Relaxed crystal structures

ZrCl (Fm-3m), relaxed in r2SCAN:
{"group": "Fm-3m", "cell": {"a": 5.253}, "sites": [["Zr", "4a", 0, 0, 0], ["Cl", "4b", 0.5, 0.5, 0.5]]}

Zr8BC7 (Fm-3m), relaxed in r2SCAN:
{"group": "Fm-3m", "cell": {"a": 9.465}, "sites": [["B", "4a", 0, 0, 0], ["C", "4b", 0.5, 0.5, 0.5], ["C", "24d", 0, 0.25, 0.25], ["Zr", "24e", 0.2526, 0, 0], ["Zr", "8c", 0.25, 0.25, 0.25]]}

Zr8BN7 (Fm-3m), relaxed in r2SCAN:
{"group": "Fm-3m", "cell": {"a": 9.249}, "sites": [["B", "4a", 0, 0, 0], ["N", "4b", 0.5, 0.5, 0.5], ["N", "24d", 0, 0.25, 0.25], ["Zr", "24e", 0.2498, 0, 0], ["Zr", "8c", 0.25, 0.25, 0.25]]}
